Relaxed point defects in ThMgCu (P-62m)

Each is one defect in a periodic cell, named by the atoms that it adds and removes. Nearby atoms may have rearranged, and its site needn't be the most stable one. Unless it was free, the lattice is the bulk crystal's, which may come from another functional.

One Th vacancy (Cu18Mg18Th17), relaxed in r2SCAN:
53
Lattice="7.1519 0 -8.9839 -3.576 6.1937 -8.9839 0 0 26.9516" pbc="T T T"
Th 5.063 3.61 -13.444
Mg 2.659 4.747 -11.15
Cu 3.572 2.057 -6.793
Mg 2.661 4.745 -6.823
Cu -0.02 4.027 -6.622
Th 4.17 0 -4.544
Cu 7.13 0 -4.466
Th 1.515 2.571 -4.51
Cu 3.569 2.167 -2.363
Mg 2.704 4.742 -2.271
Mg 6.235 1.447 -2.166
Cu -0.001 4.134 -2.233
Mg 1.912 0 -2.1
Cu 0.066 0 -0.001
Th 1.567 2.625 0.003
Th -2.064 3.579 0.001
Th 5.017 3.607 -0.01
Mg 1.885 0 2.097
Mg 6.237 1.449 2.161
Mg -0.776 1.46 2.224
Cu 0.005 4.129 2.254
Mg 2.706 4.742 2.269
Cu 3.556 2.167 2.362
Th 4.13 0 4.494
Cu 7.12 0 4.457
Th 1.487 2.584 4.523
Th -2.071 3.597 4.471
Mg 1.676 0 6.744
Mg 6.28 1.452 6.712
Cu 3.575 2.06 6.751
Cu -0.008 4.135 6.757
Mg 2.804 4.733 6.756
Cu 0.119 0 8.986
Th 4.132 0 8.991
Cu 7.128 0 8.983
Th 1.512 2.614 8.985
Mg 1.685 0 11.244
Cu 3.581 2.064 11.237
Cu -0.004 4.136 11.175
Mg 2.799 4.734 11.208
Mg 6.282 1.452 11.253
Th 4.164 0 13.512
Th 1.505 2.596 13.455
Th -2.061 3.623 13.457
Cu -0.007 4.027 15.605
Mg 1.682 0 15.721
Cu 3.568 2.059 15.741
Th 4.162 0 17.959
Th 1.441 2.586 17.958
Th -2.009 3.568 17.971
Mg 1.69 0 20.185
Cu 0.013 0 22.471
Mg -0.772 1.46 24.724

One Mg vacancy (Cu18Mg17Th18), relaxed in r2SCAN:
53
Lattice="7.1519 0 -8.9839 -3.576 6.1937 -8.9839 0 0 26.9516" pbc="T T T"
Mg 2.715 4.732 -11.18
Cu 3.564 2.064 -6.735
Cu 0.095 4.043 -6.744
Mg 2.768 4.719 -6.741
Th 4.133 0 -4.47
Th 1.503 2.607 -4.482
Th -2.077 3.675 -4.533
Cu 7.064 0 -4.435
Mg 6.291 1.461 -2.196
Cu 3.558 2.061 -2.225
Cu 0.002 4.128 -2.245
Mg 2.714 4.723 -2.248
Th 1.49 2.546 0.032
Th -2.034 3.579 0.008
Th 4.095 0 0.093
Mg -0.805 1.411 2.247
Cu 3.671 2.151 2.24
Cu 0.009 4.084 2.249
Mg 2.719 4.728 2.247
Th 4.116 0 4.415
Cu 7.146 0 4.492
Th 1.499 2.519 4.45
Th -2.043 3.572 4.488
Th 5.079 3.587 4.502
Mg 1.706 0 6.747
Mg 6.29 1.471 6.736
Cu 3.578 2.065 6.739
Cu 0.001 4.103 6.714
Mg 2.707 4.708 6.696
Cu 0.001 0 8.999
Th 4.169 0 8.972
Th 1.542 2.614 8.992
Th -2.073 3.61 8.978
Mg 1.729 0 11.23
Mg -0.808 1.474 11.227
Mg 6.295 1.466 11.231
Cu 3.585 2.11 11.232
Cu -0.012 4.13 11.233
Mg 2.771 4.783 11.231
Th 4.159 0 13.469
Th 1.533 2.622 13.472
Mg 1.699 0 15.701
Mg 6.283 1.486 15.68
Cu 3.576 2.091 15.698
Cu -0.018 4.133 15.743
Cu 7.06 0 17.915
Cu 0.007 0 17.962
Th 4.128 0 17.971
Th 1.503 2.584 17.962
Th -2.086 3.648 18
Mg 1.688 0 20.225
Cu 0.006 0 22.46
Mg 1.682 0 24.718

One Cu vacancy (Cu17Mg18Th18), relaxed in r2SCAN:
53
Lattice="7.1519 0 -8.9839 -3.576 6.1937 -8.9839 0 0 26.9516" pbc="T T T"
Mg 2.724 4.715 -11.238
Th 5.063 3.571 -9.026
Th 0.571 6.192 -8.981
Cu 3.578 6.173 -8.985
Cu 3.628 2.094 -6.741
Cu 0 4.129 -6.746
Mg 2.749 4.716 -6.738
Th 4.169 0.019 -4.495
Th 1.501 2.604 -4.502
Th -2.071 3.592 -4.502
Th 0.571 6.192 -4.502
Cu 3.584 6.177 -4.49
Th 5.071 3.571 -4.45
Mg 2.723 4.73 -2.26
Mg -1.882 6.187 -2.26
Cu 3.574 2.068 -2.25
Cu 0 4.129 -2.242
Cu 0.017 0.012 -0.001
Th 1.527 2.599 -0.042
Th 5.055 3.599 0.006
Mg 1.693 0.023 2.246
Mg -0.832 1.457 2.243
Mg 6.276 1.474 2.246
Cu 3.524 2.095 2.243
Mg 2.73 4.744 2.243
Mg -1.898 6.186 2.243
Cu 0.01 0.015 4.494
Th 1.524 2.606 4.534
Th 5.051 3.601 4.489
Mg 6.297 1.477 6.729
Cu 3.574 2.061 6.734
Mg -0.846 1.466 6.759
Cu 0 4.129 6.763
Mg 2.729 4.728 6.759
Th 4.137 0.023 8.942
Cu 7.133 0.008 8.982
Th 1.507 2.578 8.99
Mg 6.286 1.455 11.23
Cu 3.576 2.004 11.227
Cu 0 4.129 11.225
Mg 2.737 4.698 11.23
Th 4.133 0.017 13.518
Cu 7.134 0.002 13.477
Th 1.508 2.574 13.473
Mg 1.693 0 15.743
Cu 3.58 2.064 15.718
Cu 0 4.129 15.688
Th 4.166 0.016 17.974
Th 1.501 2.604 17.971
Th -2.071 3.592 17.971
Mg 1.715 0.022 20.214
Mg 1.706 0.001 24.697
Mg -0.841 1.47 24.692
